Relaxed surfaces of ScTi2N (Cmmm)

Miller indices refer to the conventional cell with roughly a = 4.6 Å, b = 8.7 Å, c = 3.1 Å. A slab's termination, or an adsorbate's site, needn't be the most stable one. Unless it was free, the lattice is the bulk crystal's, which may come from another functional.

A (100) slab (4 N, 4 Sc and 8 Ti atoms), relaxed in RPBE:
16
Lattice="3.0715 0 0 0 8.7503 0 0 0 21.8792" pbc="T T F"
N 0 4.375 7.342
Ti 1.536 3.031 7.515
Ti 1.536 5.719 7.515
Sc 0 0 7.555
N 0 0 9.796
Ti 1.536 1.383 9.756
Sc 0 4.375 9.759
Ti 1.536 7.367 9.756
Sc 0 0 12.12
Ti 1.536 2.992 12.123
N 0 4.375 12.083
Ti 1.536 5.758 12.123
Sc 0 4.375 14.324
Ti 1.536 1.344 14.365
Ti 1.536 7.406 14.365
N 0 0 14.538

A (100) slab with H added as an adsorbate (1 H, 8 N, 8 Sc and 16 Ti atoms), relaxed in RPBE with the first 16 atoms held:
33
Lattice="6.143 0 0 0 8.7503 0 0 0 21.8792" pbc="T T F"
N 0 4.375 6.092
N 3.072 4.375 6.092
Sc 0 0 6.305
Sc 3.072 0 6.305
Ti 1.536 3.031 6.265
Ti 4.607 3.031 6.265
Ti 1.536 5.719 6.265
Ti 4.607 5.719 6.265
N 0 0 8.546
N 3.072 0 8.546
Ti 1.536 1.383 8.506
Ti 4.607 1.383 8.506
Sc 0 4.375 8.509
Sc 3.072 4.375 8.509
Ti 1.536 7.367 8.506
Ti 4.607 7.367 8.506
N 0 4.37 10.826
N 3.072 4.368 10.827
Sc 0 0.032 10.876
Sc 3.072 0.04 10.878
Ti 1.536 2.985 10.86
Ti 4.607 2.985 10.86
Ti 1.535 5.755 10.878
Ti 4.608 5.755 10.878
Sc 0 4.286 13.074
Sc 3.072 4.378 13.055
Ti 1.546 7.432 13.091
Ti 4.597 7.432 13.091
Ti 1.485 1.393 13.196
Ti 4.658 1.393 13.196
N 3.072 0.041 13.29
N 0 8.719 13.269
H 0 2.421 14.097

A (100) slab with H added as an adsorbate (1 H, 8 N, 8 Sc and 16 Ti atoms), relaxed in RPBE with the first 16 atoms held:
33
Lattice="6.143 0 0 0 8.7503 0 0 0 21.8792" pbc="T T F"
N 0 4.375 6.092
N 3.072 4.375 6.092
Sc 0 0 6.305
Sc 3.072 0 6.305
Ti 1.536 3.031 6.265
Ti 4.607 3.031 6.265
Ti 1.536 5.719 6.265
Ti 4.607 5.719 6.265
N 0 0 8.546
N 3.072 0 8.546
Ti 1.536 1.383 8.506
Ti 4.607 1.383 8.506
Sc 0 4.375 8.509
Sc 3.072 4.375 8.509
Ti 1.536 7.367 8.506
Ti 4.607 7.367 8.506
Ti 1.536 2.991 10.833
N 3.074 4.374 10.837
N 6.141 4.374 10.837
Sc 3.073 0.017 10.869
Sc 6.142 0.017 10.869
Ti 4.607 2.992 10.88
Ti 1.536 5.759 10.89
Ti 4.607 5.756 10.888
Ti 4.607 1.344 13.119
Sc 0.038 4.32 13.095
Sc 3.033 4.32 13.095
Ti 1.536 7.437 13.11
Ti 4.607 7.423 13.107
Ti 1.536 1.443 13.193
N 0.014 0.032 13.286
N 3.057 0.032 13.286
H 1.536 3.144 14.156

A (100) slab with S added as an adsorbate (8 N, 1 S, 8 Sc and 16 Ti atoms), relaxed in RPBE with the first 16 atoms held:
33
Lattice="6.143 0 0 0 8.7503 0 0 0 21.8792" pbc="T T F"
N 0 4.375 6.092
N 3.072 4.375 6.092
Sc 0 0 6.305
Sc 3.072 0 6.305
Ti 1.536 3.031 6.265
Ti 4.607 3.031 6.265
Ti 1.536 5.719 6.265
Ti 4.607 5.719 6.265
N 0 0 8.546
N 3.072 0 8.546
Ti 1.536 1.383 8.506
Ti 4.607 1.383 8.506
Sc 0 4.375 8.509
Sc 3.072 4.375 8.509
Ti 1.536 7.367 8.506
Ti 4.607 7.367 8.506
Ti 1.536 2.987 10.846
N 3.076 4.367 10.842
N 6.139 4.367 10.842
Sc 3.078 0.033 10.861
Sc 6.136 0.033 10.861
Ti 4.607 2.986 10.894
Ti 1.536 5.757 10.888
Ti 4.607 5.758 10.882
Sc 0.038 4.346 13.107
Sc 3.034 4.346 13.107
Ti 1.536 7.432 13.08
Ti 4.607 7.416 13.077
Ti 4.607 1.329 13.155
N 0.01 0.01 13.266
N 3.061 0.01 13.266
Ti 1.536 1.41 13.267
S 1.536 3.171 14.868

A (100) slab with S added as an adsorbate (8 N, 1 S, 8 Sc and 16 Ti atoms), relaxed in RPBE with the first 16 atoms held:
33
Lattice="6.143 0 0 0 8.7503 0 0 0 21.8792" pbc="T T F"
N 0 4.375 6.092
N 3.072 4.375 6.092
Sc 0 0 6.305
Sc 3.072 0 6.305
Ti 1.536 3.031 6.265
Ti 4.607 3.031 6.265
Ti 1.536 5.719 6.265
Ti 4.607 5.719 6.265
N 0 0 8.546
N 3.072 0 8.546
Ti 1.536 1.383 8.506
Ti 4.607 1.383 8.506
Sc 0 4.375 8.509
Sc 3.072 4.375 8.509
Ti 1.536 7.367 8.506
Ti 4.607 7.367 8.506
N 0 4.366 10.816
N 3.072 4.355 10.83
Sc 0 0.054 10.856
Sc 3.072 0.057 10.873
Ti 1.531 2.982 10.877
Ti 4.612 2.982 10.877
Ti 1.541 5.754 10.862
Ti 4.602 5.754 10.862
Sc 0 4.383 13.074
Sc 3.072 4.394 13.051
Ti 1.559 7.417 13.057
Ti 4.584 7.417 13.057
N 0 8.698 13.182
N 3.072 0.023 13.323
Ti 1.458 1.371 13.325
Ti 4.685 1.371 13.325
S 0 2.649 14.869
